Relaxed structures: amorphous Sn57Ga25In18 oxide

A learned potential made each cell by melting and quenching, and DFT then relaxed it at 0 K.

A cell of the glass, with its volume free (Ga10In6O66Sn21), relaxed in r2SCAN+rVV10:
103
Lattice="10.8995 0 0 0 10.8995 0 0 0 10.8995" pbc="T T T"
Sn 1.808 7.691 0.038
O 5.909 1.569 0.073
Sn 4.051 2.125 0.15
O 8.019 4.554 0.174
O 0.703 6.033 0.158
O 5.773 9.49 0.243
O 0.407 9.407 0.345
O 8.442 10.497 0.507
O 8.595 7.692 0.554
O 9.923 2.985 0.66
O 3.66 8.097 0.698
O 4.78 3.517 1.509
Ga 5.56 5.237 1.461
O 2.739 1.991 1.647
Sn 0.647 2.335 1.79
O 1.543 4.298 2.041
O 9.727 5.59 1.983
In 4.529 9.471 2.032
Ga 8.792 0.37 2.143
O 7.796 1.943 2.09
Sn 8.661 3.832 2.138
O 1.372 7.607 2.078
O 2.437 10.295 2.245
O 10.663 0.484 2.356
Ga 0.633 5.902 2.405
O 5.897 7.788 2.444
In 7.936 8.038 2.48
O 6.972 5.025 2.622
O 4.088 5.752 2.57
Sn 0.672 9.464 2.601
O 4.844 0.526 2.784
Sn 3.242 3.916 3.024
O 9.795 8.767 3.093
Ga 3.068 0.835 3.266
In 6.151 2.084 3.334
O 10.263 3.052 3.28
O 7.617 10.242 3.264
Ga 4.806 7.01 3.76
O 2.041 2.343 3.855
O 3.875 8.562 3.95
O 4.725 3.269 4.217
O 7.993 3.453 4.178
O 8.263 6.925 4.197
O 0.511 6.113 4.269
O 0.901 9.124 4.687
Sn 7.379 5.279 4.835
O 2.878 0.227 5.042
O 2.958 4.87 5.021
In 10.126 7.707 4.974
O 5.52 6.041 5.142
Sn 7.091 10.35 5.161
O 6.276 1.212 5.303
Sn 9.656 3.065 5.322
Sn 2.75 9.156 5.461
O 10.458 1.125 5.794
In 1.564 1.688 5.803
O 6.035 8.87 5.882
O 0.568 3.61 5.975
Sn 1.377 5.517 6.022
Sn 4.56 4.315 6.05
O 9.033 4.978 6.077
O 6.486 4.007 6.258
O 2.792 7.383 6.501
O 8.71 7.828 6.645
O 8.396 2.23 6.739
O 8.233 10.334 6.748
O 0.167 6.831 6.815
O 4.368 2.448 7.094
Sn 6.462 2.197 7.213
O 3.452 9.863 7.243
Sn 9.497 0.744 7.602
Sn 6.993 8.375 7.569
Sn 9.379 6.242 7.698
O 1.952 4.635 7.819
Ga 3.861 0.69 7.931
O 1.919 1.212 7.879
O 4.749 5.181 7.935
Ga 3.335 8.164 8.141
O 5.77 0.521 8.211
O 7.398 6.456 8.326
O 10.274 2.412 8.528
O 5.195 8.146 8.626
O 6.915 3.465 8.875
O 10.489 10.38 8.857
In 1.261 2.989 8.958
Ga 3.27 5.095 9.005
Ga 6.289 5.19 9.024
O 9.732 4.843 9.138
O 8.186 1.191 9.241
O 7.698 9.343 9.17
O 9.963 7.427 9.331
O 2.066 8.989 9.339
O 3.036 6.788 9.502
Sn 1.417 10.816 9.743
O 3.446 0.55 9.849
Sn 8.773 3.081 9.771
O 3.091 3.549 9.983
Sn 6.727 0.023 10.084
Sn 9.444 9.156 10.234
Ga 5.116 7.851 10.476
O 5.604 5.996 10.641
O 0.996 1.619 10.664
Sn 9.584 6.014 10.857

A cell of the glass, with its volume free (Ga9In7O66Sn21), relaxed in r2SCAN+rVV10:
103
Lattice="10.9496 0 0 0 10.9496 0 0 0 10.9496" pbc="T T T"
O 5.867 6.326 0.056
O 6.799 3.323 0.198
O 3.88 4.464 0.215
Sn 8.552 2.021 0.421
O 7.862 8.162 0.534
O 9.089 10.946 0.467
O 4.079 0.066 0.74
O 1.165 0.554 0.84
O 0.265 6.188 0.914
In 4.782 2.671 0.953
O 3.021 7.929 0.955
Sn 7.359 10.076 1.15
In 4.061 6.177 1.358
O 0.339 9.071 1.386
In 2.511 9.979 1.506
O 7.063 1.087 1.625
Sn 1.046 2.366 1.752
O 7.71 5.54 1.906
O 9.841 2.065 1.984
O 3.05 2.482 2.059
O 5.971 8.845 2.294
Sn 7.68 7.501 2.488
O 0.301 4.118 2.579
O 8.397 9.412 2.797
O 5.658 3.122 2.914
O 2.579 5.766 3.036
O 5.135 6.053 3.042
In 0.554 6.122 3.149
O 9.634 7.199 3.315
Sn 10.351 9.167 3.261
Ga 6.611 1.576 3.353
Ga 9.808 3.328 3.361
O 3.085 10.161 3.489
Sn 6.542 4.826 3.62
O 1.238 1.519 3.677
O 5.218 0.45 3.787
In 3.316 1.367 3.795
Ga 5.041 9.449 3.804
O 8.158 3.776 4
O 1.001 8.166 3.994
O 7.339 6.634 4.316
O 3.909 8.004 4.375
O 10.018 10.695 4.372
Sn 3.703 6.028 4.653
O 7.515 1.353 4.889
Ga 2.355 9.03 4.899
O 10.333 2.886 5.064
O 10.699 5.66 5.216
Ga 8.963 6.38 5.265
O 6.179 9.605 5.343
Sn 0.118 1.042 5.412
O 5.261 4.866 5.367
O 3.878 1.759 5.815
O 2.476 4.476 5.762
O 1.466 10.509 5.779
In 8.53 2.946 6.09
Sn 6.331 0.47 6.27
O 8.025 5.072 6.413
O 2.516 6.884 6.364
O 8.836 7.906 6.351
O 3.46 9.416 6.506
O 5.6 7.314 6.583
Ga 7.09 8.578 6.639
Ga 3.585 3.362 6.752
Sn 0.95 5.477 6.822
O 9.622 1.214 6.894
O 1.42 1.841 6.907
Sn 2.886 0.335 7.031
O 6.933 2.19 7.181
Sn 6.191 5.481 7.275
O 7.523 10.278 7.445
Sn 3.864 7.816 7.571
O 4.881 0.344 7.732
O 5.082 3.825 7.762
O 0.162 6.981 7.865
Ga 8.947 0.284 8.335
O 0.12 4.135 8.267
O 7.317 7.563 8.398
Sn 9.353 7.668 8.38
O 2.713 3.512 8.451
O 4.407 6.142 8.537
Sn 1.137 2.273 8.87
O 7.146 4.687 8.93
O 2.546 0.593 9.004
Sn 6.42 2.777 9.01
O 9.617 9.546 9.071
O 4.306 8.857 9.23
O 10.596 1.04 9.412
O 7.979 1.534 9.488
Ga 3.387 4.893 9.471
O 1.803 5.942 9.745
Sn 4.469 10.898 9.757
O 9.311 6.266 9.888
O 1.313 9.168 9.874
O 4.912 1.925 9.956
In 6.164 8.103 10.056
Sn 10.888 4.913 10.229
O 6.336 10.169 10.352
Sn 10.843 10.384 10.626
O 1.011 3.209 10.747
Sn 7.625 5.247 10.843
O 9.251 3.906 10.884
Sn 1.337 7.547 10.938
